Relaxed structures: Im-3m Na(100) on Fd-3m SrPd2(100)

9 cells of Na(100) on 5 of SrPd2(100), with [010] along [01-3]; the film is strained by −1.3% and −1.3% in the plane and +2.4% along its normal. The learned potential PET-MAD placed the film on the substrate, for up to three pairs of terminations. DFT then relaxed up to 6 Å on each side of the interface, with the rest of the substrate held and the rest of the film rigid, and the same atoms of each slab alone.

The strained slab of Im-3m Na(100) alone (Na54), relaxed in r2SCAN+rVV10:
54
Lattice="5.5391 11.0782 0 -11.0782 5.5391 0 0 0 24" pbc="T T F"
Na -1.757 3.712 6.642
Na -9.134 7.428 6.643
Na 0.089 7.398 6.634
Na -3.601 9.253 6.646
Na -7.296 11.11 6.636
Na 1.92 11.108 6.636
Na -1.763 12.956 6.646
Na -5.455 14.812 6.639
Na -5.443 5.561 6.651
Na -0.841 0.955 8.85
Na -8.227 4.649 8.847
Na 2.848 8.335 8.844
Na -0.838 10.177 8.844
Na -4.532 12.03 8.847
Na -4.523 2.793 8.854
Na 1.007 4.649 8.858
Na -2.679 6.487 8.857
Na -6.373 8.345 8.85
Na -1.759 3.719 10.968
Na -5.462 5.563 10.959
Na -9.148 7.412 10.963
Na 0.08 7.416 10.967
Na -3.608 9.26 10.962
Na -7.302 11.11 10.963
Na 1.923 11.099 10.96
Na -1.77 12.949 10.956
Na -5.456 14.798 10.956
Na -0.842 0.953 13.082
Na -4.534 2.799 13.082
Na -8.227 4.645 13.082
Na 1.005 4.645 13.082
Na -2.688 6.492 13.082
Na -6.381 8.338 13.082
Na 2.851 8.338 13.082
Na -0.842 10.184 13.082
Na -4.534 12.031 13.082
Na -1.773 3.712 15.207
Na -5.466 5.558 15.207
Na -9.158 7.404 15.207
Na 0.074 7.404 15.207
Na -3.619 9.251 15.207
Na -7.312 11.097 15.207
Na 1.92 11.097 15.207
Na -1.773 12.944 15.207
Na -5.466 14.79 15.207
Na -0.847 0.946 17.366
Na -4.54 2.792 17.366
Na -8.233 4.638 17.366
Na 0.999 4.638 17.366
Na -2.694 6.485 17.366
Na -6.387 8.331 17.366
Na 2.845 8.331 17.366
Na -0.847 10.177 17.366
Na -4.54 12.024 17.366

The interface (Na54Pd60Sr30), relaxed in r2SCAN+rVV10:
144
Lattice="5.5391 11.0782 0 -11.0782 5.5391 0 0 0 35.84" pbc="T T F"
Pd -4.107 2.768 6.554
Pd -9.646 8.307 6.554
Pd -4.107 8.307 6.554
Pd 1.433 8.307 6.554
Pd -4.107 13.846 6.554
Sr -8.317 5.539 6.938
Sr -2.778 5.539 6.938
Sr 2.761 5.539 6.938
Sr -2.778 11.078 6.938
Sr 2.761 11.078 6.938
Pd -0.029 1.389 8.285
Pd -5.565 4.15 8.287
Pd -0.026 4.15 8.287
Pd -5.568 6.928 8.285
Pd -0.029 6.928 8.285
Pd -5.565 9.69 8.287
Pd -0.025 9.69 8.287
Pd -5.568 12.467 8.285
Pd -0.029 12.467 8.285
Pd -5.565 15.229 8.287
Sr -2.733 2.771 9.18
Sr -8.272 8.31 9.18
Sr -2.733 8.31 9.18
Sr 2.806 8.31 9.18
Sr -2.733 13.849 9.18
Pd -6.955 5.54 10.144
Pd -1.416 5.54 10.144
Pd -6.955 11.079 10.144
Pd -1.416 11.079 10.144
Pd 4.124 11.079 10.144
Pd -9.693 5.54 10.167
Pd -4.154 5.54 10.167
Pd 1.385 5.54 10.167
Pd -4.154 11.079 10.167
Pd 1.385 11.079 10.167
Sr -5.527 2.77 11.128
Sr 0.012 2.77 11.128
Sr -5.527 8.309 11.128
Sr 0.012 8.309 11.128
Sr -5.527 13.848 11.128
Pd -2.77 1.385 12.109
Pd -8.309 4.154 12.109
Pd -2.77 4.154 12.109
Pd -8.309 6.924 12.109
Pd -2.77 6.924 12.109
Pd 2.77 6.924 12.109
Pd -8.309 9.694 12.109
Pd -2.77 9.694 12.109
Pd 2.77 9.693 12.109
Pd -2.77 12.463 12.109
Sr -11.065 5.533 13.062
Sr -5.546 5.54 13.062
Sr 0.011 5.544 13.06
Sr -5.558 11.073 13.065
Sr 0.006 11.082 13.066
Pd -4.141 2.764 14.072
Pd -1.376 2.768 14.057
Pd 1.384 2.773 14.068
Pd -6.952 8.301 14.085
Pd -4.178 8.311 14.065
Pd -1.396 8.319 14.063
Pd 1.381 8.314 14.065
Pd 4.148 8.309 14.063
Pd -4.157 13.844 14.066
Pd -1.383 13.845 14.068
Sr -2.748 5.547 14.938
Sr -2.766 11.077 14.942
Sr -8.275 5.549 14.992
Sr -8.297 11.039 15
Sr 2.801 11.104 14.968
Pd 0.024 1.346 15.991
Pd -5.513 4.139 16.002
Pd -0.019 4.182 16.004
Pd -5.579 6.928 16.029
Pd -0.025 6.957 16.019
Pd -5.603 9.663 16.042
Pd -0.016 9.719 16.015
Pd -5.569 12.454 16.011
Pd 0.01 12.479 16.032
Pd -5.536 15.221 16.03
Sr -2.825 8.318 16.915
Sr 2.753 8.346 16.903
Sr -2.808 13.806 16.942
Sr -2.645 2.809 16.965
Sr -8.582 8.271 17.122
Pd -3.999 5.538 17.76
Pd 1.427 5.601 17.848
Pd -4.111 11.059 17.805
Pd 1.541 11.103 17.815
Pd -9.494 5.415 17.884
Na -6.693 5.405 18.405
Na -6.871 10.961 18.478
Na -1.299 11.107 18.476
Na -1.259 5.643 18.572
Na 4.529 11.404 18.573
Na 0.261 8.454 18.808
Na -5.541 13.895 18.818
Na -5.107 2.713 18.892
Na -5.255 8.201 18.979
Na 0.32 3.364 20.102
Na 2.465 10.437 20.584
Na -3.864 5.295 20.694
Na 1.986 6.506 20.679
Na -4.446 11.13 20.666
Na -3.162 14.564 20.724
Na -8.089 6.855 20.83
Na -2.184 8.61 21.092
Na -0.461 12.106 21.531
Na -2.801 2.356 22.595
Na -10.72 5.877 22.679
Na -6.519 13.4 22.725
Na -0.952 5.775 22.84
Na -4.997 7.866 22.915
Na -8.322 9.63 22.926
Na -6.446 4.23 23.038
Na 0.715 9.287 23.125
Na -2.993 11.47 23.476
Na -0.161 3.143 25.138
Na -3.853 4.989 25.138
Na -7.546 6.835 25.138
Na 1.686 6.835 25.138
Na -2.007 8.682 25.138
Na -5.7 10.528 25.138
Na 3.532 10.528 25.138
Na -0.161 12.374 25.138
Na -3.853 14.221 25.138
Na -2.938 2.209 27.264
Na -6.631 4.055 27.264
Na -10.324 5.902 27.264
Na -1.092 5.902 27.264
Na -4.785 7.748 27.264
Na -8.477 9.594 27.264
Na 0.755 9.594 27.264
Na -2.938 11.441 27.264
Na -6.631 13.287 27.264
Na -0.167 3.135 29.422
Na -3.859 4.982 29.422
Na -7.552 6.828 29.422
Na 1.68 6.828 29.422
Na -2.013 8.675 29.422
Na -5.706 10.521 29.422
Na 3.526 10.521 29.422
Na -0.167 12.367 29.422
Na -3.859 14.214 29.422

The interface (Na54Pd60Sr30), relaxed in r2SCAN+rVV10:
144
Lattice="5.5391 11.0782 0 -11.0782 5.5391 0 0 0 36" pbc="T T F"
Pd -4.143 2.767 6.566
Pd -1.393 2.767 6.57
Pd -9.682 8.307 6.566
Pd -6.932 8.306 6.57
Pd -4.143 8.307 6.566
Pd -1.393 8.306 6.57
Pd 1.396 8.307 6.566
Pd 4.146 8.306 6.57
Pd -4.143 13.846 6.566
Pd -1.393 13.845 6.57
Sr -8.304 5.54 6.912
Sr -2.765 5.54 6.912
Sr -8.304 11.079 6.912
Sr -2.765 11.079 6.912
Sr 2.774 11.079 6.912
Pd 0.002 1.371 8.414
Pd -5.536 4.17 8.412
Pd 0.003 4.17 8.412
Pd -5.537 6.911 8.414
Pd 0.003 6.911 8.414
Pd -5.536 9.71 8.412
Pd 0.003 9.71 8.412
Pd -5.537 12.45 8.414
Pd 0.002 12.45 8.414
Pd -5.536 15.249 8.412
Sr -2.77 2.772 9.262
Sr -8.309 8.311 9.262
Sr -2.77 8.311 9.262
Sr 2.769 8.311 9.262
Sr -2.77 13.85 9.262
Pd -9.673 5.54 10.277
Pd -6.94 5.54 10.278
Pd -4.134 5.54 10.277
Pd -1.401 5.54 10.278
Pd 1.405 5.54 10.277
Pd -6.94 11.079 10.278
Pd -4.134 11.079 10.277
Pd -1.401 11.079 10.278
Pd 1.405 11.079 10.277
Pd 4.138 11.079 10.278
Sr -5.539 2.77 11.236
Sr 0 2.77 11.236
Sr -5.539 8.309 11.236
Sr 0 8.309 11.236
Sr -5.539 13.848 11.236
Pd -2.748 1.39 12.23
Pd -2.76 4.146 12.225
Pd -2.792 6.917 12.231
Pd 2.803 6.932 12.242
Pd -2.794 9.684 12.229
Pd 2.808 9.701 12.242
Pd -2.801 12.457 12.237
Pd -2.799 15.226 12.233
Pd -8.305 6.936 12.251
Pd -8.297 9.696 12.261
Sr 0.025 5.515 13.13
Sr -5.548 5.567 13.139
Sr 0.009 11.079 13.12
Sr -5.548 11.08 13.184
Sr -5.534 16.61 13.162
Pd -1.389 8.282 14.123
Pd 1.415 8.337 14.135
Pd -1.407 13.835 14.136
Pd -4.158 2.769 14.158
Pd -1.398 2.765 14.235
Pd 1.383 2.775 14.224
Pd -4.142 8.306 14.25
Pd -6.912 8.327 14.253
Pd 4.158 8.32 14.272
Pd -4.16 13.825 14.26
Sr -8.327 5.526 15.025
Sr -2.76 5.464 15.026
Sr -2.797 11.038 15.048
Sr -8.286 11.114 15.089
Sr 2.819 11.167 15.075
Pd -5.592 4.219 15.994
Pd 0.048 6.869 15.955
Pd -0.023 9.721 15.98
Pd -0.032 12.421 16.023
Pd -0.005 1.374 16.168
Pd -0.04 4.149 16.164
Pd -5.504 6.923 16.185
Pd -5.509 15.234 16.203
Pd -5.506 9.692 16.266
Pd -5.545 12.467 16.272
Sr -2.487 8.143 17.064
Sr -8.333 8.255 17.056
Sr 2.519 8.477 17.101
Sr -2.552 13.856 17.091
Sr -3.279 2.819 17.268
Na 0.092 5.949 18.594
Na -0.068 10.93 18.552
Na -3.891 11.104 18.614
Na -6.002 5.237 18.667
Na -10.091 5.575 18.653
Na -7.173 11.005 18.732
Na -0.38 2.768 18.829
Na -5.233 8.246 19.02
Na -5.72 13.852 19.015
Na 3.36 11.115 20.31
Na -2.995 5.524 20.565
Na 0.28 13.324 20.839
Na -1.657 9.08 20.932
Na 2.1 7.623 21.074
Na -3.077 14.655 21.127
Na -7.552 7.429 21.179
Na 0.899 4.146 21.353
Na -5.304 11.137 21.581
Na -2.342 2.85 22.817
Na -10.249 6.404 22.819
Na -5.969 4.811 23.043
Na -4.339 8.176 22.974
Na 1.181 10.383 23.029
Na -6.209 14.147 22.965
Na -2.314 11.962 23.072
Na -0.674 6.582 23.18
Na -7.908 10.32 23.448
Na 0.315 3.796 25.218
Na -3.378 5.642 25.218
Na -7.071 7.489 25.218
Na 2.161 7.489 25.218
Na -1.532 9.335 25.218
Na -5.224 11.181 25.218
Na 4.008 11.181 25.218
Na 0.315 13.028 25.218
Na -3.378 14.874 25.218
Na -2.463 2.862 27.343
Na -6.156 4.709 27.343
Na -9.848 6.555 27.343
Na -0.617 6.555 27.343
Na -4.309 8.401 27.343
Na -8.002 10.248 27.343
Na 1.23 10.248 27.343
Na -2.463 12.094 27.343
Na -6.156 13.94 27.343
Na 0.309 3.789 29.502
Na -3.384 5.635 29.502
Na -7.077 7.482 29.502
Na 2.155 7.482 29.502
Na -1.538 9.328 29.502
Na -5.23 11.174 29.502
Na 4.002 11.174 29.502
Na 0.309 13.021 29.502
Na -3.384 14.867 29.502
